Relaxed surfaces of SnCu2Br5 (I4/m)

Miller indices refer to the conventional cell with roughly a = 8.9 Å, c = 5.5 Å. A slab's termination, or an adsorbate's site, needn't be the most stable one. Unless it was free, the lattice is the bulk crystal's, which may come from another functional.

A (100) slab (10 Br, 4 Cu and 2 Sn atoms), relaxed in r2SCAN:
16
Lattice="5.5615 0 0 0 8.9916 0 0 0 22.3354" pbc="T T F"
Br 0 0.745 6.946
Br 2.781 7.282 8.121
Br 0 4.437 8.716
Cu 1.341 0.188 8.783
Cu 4.221 0.188 8.783
Sn 2.781 4.595 9.08
Br 2.781 1.779 9.921
Br 0 8.096 10.694
Br 2.781 5.391 11.641
Br 0 2.717 12.414
Sn 0 8.892 13.255
Br 2.781 0.059 13.62
Cu 1.44 4.308 13.552
Cu 4.122 4.308 13.552
Br 0 6.205 14.214
Br 2.781 3.75 15.389

A (100) slab with H added as an adsorbate (20 Br, 8 Cu, 1 H and 4 Sn atoms), relaxed in r2SCAN with the first 16 atoms held:
33
Lattice="5.5615 8.9916 0 -5.5615 8.9916 0 0 0 22.3354" pbc="T T F"
Br 0 0.745 5.696
Br 0 9.737 5.696
Br -2.781 7.282 6.871
Br 2.781 7.282 6.871
Br 0 4.437 7.466
Cu -4.221 9.179 7.533
Cu -1.341 9.179 7.533
Cu 1.341 9.179 7.533
Cu 4.221 9.179 7.533
Br 0 13.428 7.466
Sn -2.781 4.595 7.83
Sn 2.781 4.595 7.83
Br -2.781 10.77 8.671
Br 2.781 10.77 8.671
Br 0 8.096 9.444
Br 0 17.088 9.444
Br -2.781 5.453 10.396
Br 2.781 5.524 10.405
Br -0.061 2.72 11.005
Br 0.061 11.712 11.005
Cu 1.133 4.573 11.939
Cu -1.133 13.564 11.939
Sn 0.059 8.968 11.998
Sn 5.503 8.968 11.998
Cu -1.435 4.312 12.27
Cu 1.435 13.304 12.27
Br 2.781 8.949 12.388
Br -2.781 9.204 12.451
Br -0.105 6.236 13.114
H -2.781 11.122 13.139
Br 0.105 15.228 13.114
Br -2.781 12.52 13.723
Br 2.781 12.551 14.051

A (100) slab with CO added as an adsorbate (20 Br, 1 C, 8 Cu, 1 O and 4 Sn atoms), relaxed in r2SCAN with the first 16 atoms held:
34
Lattice="5.5615 8.9916 0 -5.5615 8.9916 0 0 0 22.3354" pbc="T T F"
Br 0 0.745 5.696
Br 0 9.737 5.696
Br -2.781 7.282 6.871
Br 2.781 7.282 6.871
Br 0 4.437 7.466
Cu -4.221 9.179 7.533
Cu -1.341 9.179 7.533
Cu 1.341 9.179 7.533
Cu 4.221 9.179 7.533
Br 0 13.428 7.466
Sn -2.781 4.595 7.83
Sn 2.781 4.595 7.83
Br -2.781 10.77 8.671
Br 2.781 10.77 8.671
Br 0 8.096 9.444
Br 0 17.088 9.444
Br -2.674 5.405 10.321
Br 2.734 5.398 10.405
Br 0.024 11.673 11.067
Br -0.079 2.729 11.497
Sn 0.021 8.87 12.039
Cu 1.54 13.338 12.023
Sn 0.025 17.879 11.995
Cu -1.363 13.348 12.146
Cu 1.508 4.375 12.429
Br 2.819 8.934 12.375
Br -2.803 9.033 12.382
Br 0.106 15.192 12.87
Br -0.054 6.114 13.107
Cu -0.712 3.65 13.742
Br 2.491 12.649 14.051
Br -2.509 12.767 14.114
C 0.037 3.032 15.289
O 0.367 2.644 16.3

A (100) slab with CO added as an adsorbate (20 Br, 1 C, 8 Cu, 1 O and 4 Sn atoms), relaxed in r2SCAN with the first 16 atoms held:
34
Lattice="5.5615 8.9916 0 -5.5615 8.9916 0 0 0 22.3354" pbc="T T F"
Br 0 0.745 5.696
Br 0 9.737 5.696
Br -2.781 7.282 6.871
Br 2.781 7.282 6.871
Br 0 4.437 7.466
Cu -4.221 9.179 7.533
Cu -1.341 9.179 7.533
Cu 1.341 9.179 7.533
Cu 4.221 9.179 7.533
Br 0 13.428 7.466
Sn -2.781 4.595 7.83
Sn 2.781 4.595 7.83
Br -2.781 10.77 8.671
Br 2.781 10.77 8.671
Br 0 8.096 9.444
Br 0 17.088 9.444
Br -2.892 5.387 10.333
Br 2.891 5.348 10.361
Br -0.001 2.722 11.018
Br 0.104 11.632 11.353
Cu -1.538 4.333 12.038
Sn -0.015 8.956 11.957
Sn 5.537 8.964 12.013
Cu 1.403 4.455 12.055
Br 2.723 8.892 12.376
Br -2.753 9.057 12.359
Br -0.127 6.204 12.824
Br 0.181 15.199 13.145
Cu 1.01 12.5 13.413
Cu -1.189 13.423 13.873
Br 3.218 12.476 14.096
Br 2.221 3.741 14.181
C -0.096 12.205 14.936
O -0.157 11.655 15.941

A (100) slab (20 Br, 8 Cu and 4 Sn atoms), relaxed in r2SCAN with the first 16 atoms held:
32
Lattice="5.5615 8.9916 0 -5.5615 8.9916 0 0 0 22.3354" pbc="T T F"
Br 0 0.745 5.696
Br 0 9.737 5.696
Br -2.781 7.282 6.871
Br 2.781 7.282 6.871
Br 0 4.437 7.466
Cu -4.221 9.179 7.533
Cu -1.341 9.179 7.533
Cu 1.341 9.179 7.533
Cu 4.221 9.179 7.533
Br 0 13.428 7.466
Sn -2.781 4.595 7.83
Sn 2.781 4.595 7.83
Br -2.781 10.77 8.671
Br 2.781 10.77 8.671
Br 0 8.096 9.444
Br 0 17.088 9.444
Br -2.784 5.412 10.388
Br 2.789 5.42 10.39
Br 0.011 2.737 11.154
Br -0.002 11.723 11.169
Sn 0.009 8.914 12.004
Sn 0.009 17.909 12.005
Cu -1.443 4.328 12.279
Cu 1.453 4.337 12.287
Br -2.767 9.038 12.333
Br 2.787 9.045 12.329
Cu -1.446 13.333 12.292
Cu 1.44 13.324 12.291
Br -0.003 6.211 12.959
Br 0.004 15.202 12.985
Br -2.781 12.731 14.124
Br 2.789 12.739 14.117
